Relaxed structures from a DFT study of these cases:
- solid Zr(C5H5)2(Me)Cl; molecular crystal, 4 formula units per primitive cell, an ordered model of a disordered crystal
- gaseous Zr(C5H5)2(Me)Cl; 4 formula units per primitive cell, an ordered model of a disordered crystal

They can include metastable forms, forms that only their symmetry keeps from distorting, and reference structures, such as a clean host or a free molecule. Many lattices were held, and may come from another functional.

The crystal (ZrC11H13Cl), relaxed in rev-vdW-DF2 with the lattice free:
{"group": "P2_1/c", "cell": {"a": 6.699, "b": 11.754, "c": 14.846, "beta": 115.05}, "sites": [["C", "4e", 0.0359, 0.1543, 0.9954], ["C", "4e", 0.0559, 0.242, 0.4513], ["C", "4e", 0.0739, 0.1659, 0.2133], ["C", "4e", 0.2511, 0.1185, 0.062], ["C", "4e", 0.2825, 0.212, 0.4912], ["C", "4e", 0.2965, 0.0146, 0.7311], ["C", "4e", 0.3071, 0.0978, 0.802], ["C", "4e", 0.4034, 0.2004, 0.0586], ["C", "4e", 0.433, 0.6429, 0.7552], ["C", "4e", 0.4545, 0.0429, 0.6941], ["C", "4e", 0.4741, 0.1775, 0.8105], ["Cl", "4e", 0.178, 0.5968, 0.9354], ["H", "4e", 0.0192, 0.2103, 0.2644], ["H", "4e", 0.0657, 0.6178, 0.3422], ["H", "4e", 0.0799, 0.691, 0.1], ["H", "4e", 0.118, 0.6118, 0.5171], ["H", "4e", 0.18, 0.5556, 0.2071], ["H", "4e", 0.2001, 0.1035, 0.2575], ["H", "4e", 0.2033, 0.1014, 0.8421], ["H", "4e", 0.2926, 0.0429, 0.1087], ["H", "4e", 0.2983, 0.6839, 0.7653], ["H", "4e", 0.3513, 0.1363, 0.4729], ["H", "4e", 0.4183, 0.6969, 0.4004], ["H", "4e", 0.4779, 0.7487, 0.1406], ["H", "4e", 0.4848, 0.503, 0.1374], ["Zr", "4e", 0.1769, 0.1978, 0.6329]]}

A free molecule (11 C, 1 Cl, 13 H and 1 Zr atoms), relaxed in rev-vdW-DF2:
26
pbc="F F F"
H 1.858 -1.736 1.504
H 1.258 -0.374 2.484
H 2.622 -0.126 1.365
H -0.966 -2.333 -2.251
H -2.612 -0.341 -1.479
H 0.201 -3.354 -0.055
H -2.46 -0.137 1.216
H -0.733 -2.013 2.093
H 2.633 2.008 -0.641
H 1.33 2.106 1.721
H 0.799 1.969 -2.607
H -1.317 2.087 1.212
H -1.648 2.021 -1.473
Cl 1.846 -0.984 -2.028
C 1.66 -0.65 1.495
C -1.152 -2.017 -1.228
C -1.992 -0.949 -0.824
C -0.537 -2.555 -0.07
C -1.913 -0.843 0.596
C -1.014 -1.837 1.059
C 1.555 2.048 -0.505
C 0.869 2.079 0.738
C 0.588 2.026 -1.542
C -0.523 2.059 0.47
C -0.697 2.023 -0.945
Zr 0.343 -0.178 -0.306

A free molecule (11 C, 1 Cl, 13 H and 1 Zr atoms), relaxed in rev-vdW-DF2:
26
pbc="F F F"
H 1.801 -1.795 1.508
H 1.248 -0.408 2.478
H 2.627 -0.218 1.367
H -0.842 -2.428 -2.228
H -2.506 -0.38 -1.677
H 0.157 -3.345 0.093
H -2.544 -0.041 1.009
H -0.9 -1.882 2.099
H 2.617 2 -0.804
H 1.538 2.057 1.67
H 0.607 2.015 -2.592
H -1.143 2.058 1.41
H -1.724 2.058 -1.233
Cl 1.855 -0.951 -2.044
C 1.644 -0.704 1.493
C -1.093 -2.059 -1.237
C -1.943 -0.96 -0.949
C -0.566 -2.54 -0.015
C -1.965 -0.785 0.467
C -1.11 -1.759 1.04
C 1.557 2.044 -0.567
C 0.989 2.055 0.733
C 0.496 2.049 -1.511
C -0.423 2.047 0.595
C -0.728 2.049 -0.796
Zr 0.351 -0.176 -0.31
